Relaxed point defects in AsInBeAl2Se3S (P1)

Each is one defect in a periodic cell, named by the atoms that it adds and removes. Nearby atoms may have rearranged, and its site needn't be the most stable one. Unless it was free, the lattice is the bulk crystal's, which may come from another functional.

N in place of one Se atom (Al12As6Be6In6NS6Se17, charge -1), loosely relaxed in r2SCAN:
54
Lattice="-7.8224 -2.6734 6.252 3.255 -7.6907 6.1949 2.4233 4.8126 12.3827" pbc="T T T"
Se 0.193 -2.908 2.855
Se -1.157 0.378 3.984
Be 0.082 -1.44 4.605
S -4.581 -1.228 5.297
Al -3.42 -3.125 5.857
As -1.05 -2.652 6.184
As 1.183 2.381 6.176
Al 0.255 -4.602 6.97
N 2.029 -4.315 7.188
Se -4.582 -4.033 7.776
In 3.1 -5.901 8.131
In -1.014 -1.231 8.323
In -3.228 -6.248 8.378
Se -0.831 -5.471 9.01
Se 1.392 -0.543 9.053
Se -4.551 -7.412 10.271
Se -2.333 -2.342 10.281
Se 0.035 2.693 10.253
Be -3.359 -9.229 10.84
Be -1.111 -4.185 10.842
Be 1.289 0.892 10.819
S 0.911 -3.844 11.507
S -3.429 1.192 11.474
S -5.738 -3.947 11.586
Al 2.068 -5.766 11.989
Al -2.286 -0.713 12.028
Al -4.827 -5.996 12.265
As -4.564 -10.333 12.435
As -2.388 -5.357 12.406
As 0.08 -0.243 12.401
Al -1.278 -7.366 13.185
Al -5.61 -2.359 13.21
Al 1.092 -2.305 13.189
Se 0.932 -6.679 13.93
Se 3.298 -1.611 13.922
Se -3.411 -1.64 13.96
In -2.133 -3.914 14.523
In 4.585 -3.861 14.501
In 0.216 1.213 14.536
Se -2.228 -8.206 15.224
Se -4.085 1.843 15.248
Se 0.259 -3.175 15.259
Se -3.433 -4.999 16.517
Se -1.058 0.052 16.483
Be -2.201 -6.831 17.031
Be 0.204 -1.748 17.046
S -4.525 -1.43 17.731
S 2.197 -1.406 17.685
Al 3.339 -3.312 18.162
Al -3.38 -3.343 18.254
As -1.018 -2.88 18.615
Al -0.017 -4.956 19.365
Al -4.379 0.132 19.423
Se 2.184 -4.256 20.094

N in place of one Se atom (Al12As6Be6In6NS6Se17, charge +1, atomic moments summing to 1.2 μB), loosely relaxed in r2SCAN:
54
Lattice="-7.8224 -2.6734 6.252 3.255 -7.6907 6.1949 2.4233 4.8126 12.3827" pbc="T T T"
Se 0.182 -2.933 2.868
Se -1.175 0.387 3.984
Be 0.094 -1.454 4.573
S -4.562 -1.22 5.273
Al -3.445 -3.138 5.848
As -1.057 -2.66 6.233
As 1.193 2.383 6.178
Al 0.257 -4.654 6.879
N 2.078 -4.387 7.085
Se -4.593 -4.013 7.794
In 3.153 -5.93 8.155
In -3.259 -6.239 8.35
In -1.019 -1.21 8.372
Se -0.828 -5.407 8.975
Se 1.393 -0.569 9.073
Se -4.556 -7.441 10.264
Se -2.369 -2.356 10.296
Se 0.028 2.677 10.254
Be -3.324 -9.223 10.828
Be 1.287 0.885 10.832
Be -1.075 -4.159 10.854
S 0.928 -3.821 11.504
S -3.422 1.2 11.473
S -5.764 -3.947 11.612
Al 2.08 -5.735 12.001
Al -2.3 -0.709 12.05
Al -4.766 -5.964 12.204
As -2.357 -5.354 12.434
As 0.063 -0.241 12.409
Al -1.232 -7.381 13.165
Al -5.613 -2.343 13.247
Al 1.092 -2.287 13.207
Se 0.947 -6.671 13.931
Se 3.295 -1.595 13.939
Se -3.418 -1.628 13.986
In 4.565 -3.852 14.505
In 0.186 1.216 14.536
In -2.141 -3.874 14.553
Se -2.204 -8.195 15.216
Se 0.263 -3.192 15.27
Se -4.091 1.819 15.26
Se -3.449 -5.008 16.513
Se -1.079 0.046 16.481
Be -2.184 -6.811 17.04
Be 0.194 -1.744 17.035
S 2.208 -1.418 17.639
S -4.534 -1.418 17.735
Al 3.302 -3.346 18.161
Al -3.407 -3.345 18.255
As -1.031 -2.894 18.606
Al -0.02 -4.963 19.38
Al -4.383 0.116 19.439
Se 2.169 -4.228 20.121
As -2.16 -5.524 24.785

N in place of one Se atom (Al12As6Be6In6NS6Se17, atomic moments summing to 0.6 μB), loosely relaxed in r2SCAN:
54
Lattice="-7.8224 -2.6734 6.252 3.255 -7.6907 6.1949 2.4233 4.8126 12.3827" pbc="T T T"
Se 0.191 -2.921 2.864
Se -1.169 0.365 3.98
Be 0.098 -1.449 4.592
S -4.572 -1.223 5.293
Al -3.419 -3.128 5.859
As -1.042 -2.641 6.194
As 1.184 2.381 6.174
Al 0.214 -4.637 6.92
N 2.05 -4.387 7.092
Se -4.584 -4.012 7.787
In 3.132 -5.912 8.183
In -1.014 -1.219 8.342
In -3.228 -6.222 8.362
Se -0.811 -5.465 8.996
Se 1.394 -0.549 9.061
Se -4.56 -7.439 10.26
Se -2.338 -2.336 10.285
Se 0.031 2.688 10.261
Be -3.334 -9.217 10.833
Be -1.103 -4.168 10.833
Be 1.289 0.889 10.828
S 0.912 -3.836 11.502
S -3.432 1.201 11.479
S -5.742 -3.948 11.605
Al 2.072 -5.752 11.988
Al -2.289 -0.704 12.035
Al -4.78 -5.976 12.204
As -2.366 -5.356 12.407
As 0.075 -0.243 12.403
Al -1.253 -7.366 13.179
Al -5.604 -2.346 13.231
Al 1.089 -2.3 13.194
Se 0.946 -6.673 13.928
Se 3.293 -1.606 13.929
Se -3.407 -1.635 13.969
In -2.137 -3.903 14.536
In 4.567 -3.855 14.499
In 0.206 1.205 14.539
Se -2.22 -8.202 15.222
Se 0.261 -3.186 15.266
Se -4.097 1.819 15.264
Se -3.44 -4.997 16.523
Se -1.069 0.051 16.49
Be -2.199 -6.818 17.04
Be 0.189 -1.746 17.037
S -4.53 -1.41 17.736
S 2.196 -1.414 17.657
Al 3.298 -3.335 18.172
Al -3.395 -3.335 18.258
As 5.656 -2.839 18.545
As -1.026 -2.888 18.623
Al -0.021 -4.963 19.383
Al -4.377 0.127 19.445
Se 2.176 -4.249 20.121
